Relaxed surfaces of Zn2SbN3 (Imm2)

Miller indices refer to the conventional cell with roughly a = 9.9 Å, b = 3.3 Å, c = 4.7 Å. A slab's termination, or an adsorbate's site, needn't be the most stable one. Unless it was free, the lattice is the bulk crystal's, which may come from another functional.

A (100) slab (9 N, 3 Sb and 6 Zn atoms), relaxed in r2SCAN+rVV10:
18
Lattice="3.3135 0 0 0 4.6458 0 0 0 27.6798" pbc="T T F"
N 1.657 3.461 7.209
Zn 0 4.391 7.368
N 0 1.153 8.837
Sb 1.657 2.353 8.829
N 1.657 3.41 10.505
Zn 0 4.548 10.595
Zn 1.657 2.228 12.112
N 0 1.089 12.2
N 1.657 3.439 13.84
Sb 0 4.645 13.84
N 0 1.089 15.48
Zn 1.657 2.228 15.568
Zn 0 4.548 17.085
N 1.657 3.41 17.174
N 0 1.153 18.843
Sb 1.657 2.353 18.851
Zn 0 4.391 20.312
N 1.657 3.461 20.471

A (011) slab (15 N, 5 Sb and 10 Zn atoms), relaxed in r2SCAN+rVV10 with the first 6 atoms held:
30
Lattice="5.7063 0 0 -2.8532 4.9775 0 0 0 25.7742" pbc="T T F"
Zn 4.629 1.722 12.535
Zn 1.776 3.255 12.535
Sb 1.855 0 12.591
N 5.616 0 13.239
N 2.74 1.64 13.223
N -0.113 3.337 13.223
Sb 5.554 0 6.832
Zn 2.672 1.723 7.533
Zn -0.181 3.254 7.533
N 0.763 1.58 7.741
N 3.617 3.398 7.741
N 3.681 0 7.862
Zn 0.841 1.669 9.826
Zn 3.695 3.309 9.826
Sb 3.807 0 9.905
N 1.85 0 10.524
N 4.662 1.668 10.495
N 1.809 3.309 10.495
Sb 5.629 0 15.313
Zn 2.733 1.7 15.263
Zn -0.12 3.278 15.263
N 3.708 0 15.868
N 0.834 1.655 15.896
N 3.687 3.322 15.896
Sb 3.671 0 17.995
Zn 0.838 1.678 18.028
Zn 3.691 3.299 18.028
N 1.762 0 18.398
N 4.639 1.658 18.407
N 1.785 3.319 18.407

A (301) slab (15 N, 5 Sb and 10 Zn atoms), relaxed in r2SCAN+rVV10 with the first 6 atoms held:
30
Lattice="3.3135 0 0 1.6567 8.5638 0 0 0 25.8143" pbc="T T F"
N 3.313 3.708 12.541
N 1.657 0.832 12.571
N 1.657 6.575 12.572
Zn 3.313 1.806 13.166
Zn 1.657 4.588 13.269
Sb 3.313 7.557 13.274
N 3.313 1.875 7.268
N 3.313 7.569 7.268
Zn 1.657 2.828 7.543
N 1.657 4.715 7.486
Zn 3.313 5.632 7.805
Sb 1.657 8.559 7.821
N 1.657 8.485 9.848
N 1.657 2.763 9.928
N 3.313 5.61 9.898
Zn 1.657 6.608 10.407
Zn 1.657 0.787 10.524
Sb 3.313 3.74 10.55
N 3.313 1.74 15.31
N 1.657 4.632 15.315
N 3.313 7.482 15.267
Sb 1.657 2.766 15.891
Zn 3.313 5.622 15.954
Zn 1.657 8.27 16.015
N 1.657 2.707 17.934
N 3.313 5.658 18.068
N 1.657 8.339 18.064
Zn 1.657 0.754 18.259
Zn 3.313 3.717 18.28
Sb 1.657 6.553 19.032

A (501) slab (18 N, 6 Sb and 12 Zn atoms), relaxed in r2SCAN+rVV10 with the first 14 atoms held:
36
Lattice="3.3135 0 0 1.6567 12.6361 0 0 0 25.1398" pbc="T T F"
Zn 3.313 5.809 10.68
N 3.313 1.99 10.8
Zn 1.657 3.07 11.173
N 3.313 11.871 11.404
Sb 3.313 0.345 11.879
N 1.657 9.064 11.986
Zn 3.313 10.079 12.51
N 3.313 6.261 12.63
Zn 1.657 7.34 13.004
N 1.657 3.505 13.234
Sb 3.313 4.615 13.71
N 3.313 0.698 13.816
Zn 1.657 1.713 14.34
N 3.313 10.531 14.46
N 1.657 6.149 7.271
Zn 3.313 6.909 7.725
N 3.313 3.343 7.835
Sb 1.657 4.407 8.207
N 1.657 0.608 8.633
Zn 3.313 1.56 8.758
N 1.657 10.405 8.964
Zn 3.313 11.427 9.137
N 3.313 7.651 9.617
Sb 1.657 8.786 10.022
N 1.657 4.796 10.2
Zn 1.657 11.656 14.895
N 1.657 7.788 15.116
Sb 3.313 8.923 15.586
N 3.313 4.968 15.712
Zn 1.657 5.995 15.892
N 1.657 2.142 16.353
Zn 3.313 3.097 16.408
N 1.657 12.168 16.923
N 3.313 9.309 17.505
Zn 1.657 10.301 17.64
Sb 1.657 0.581 17.677
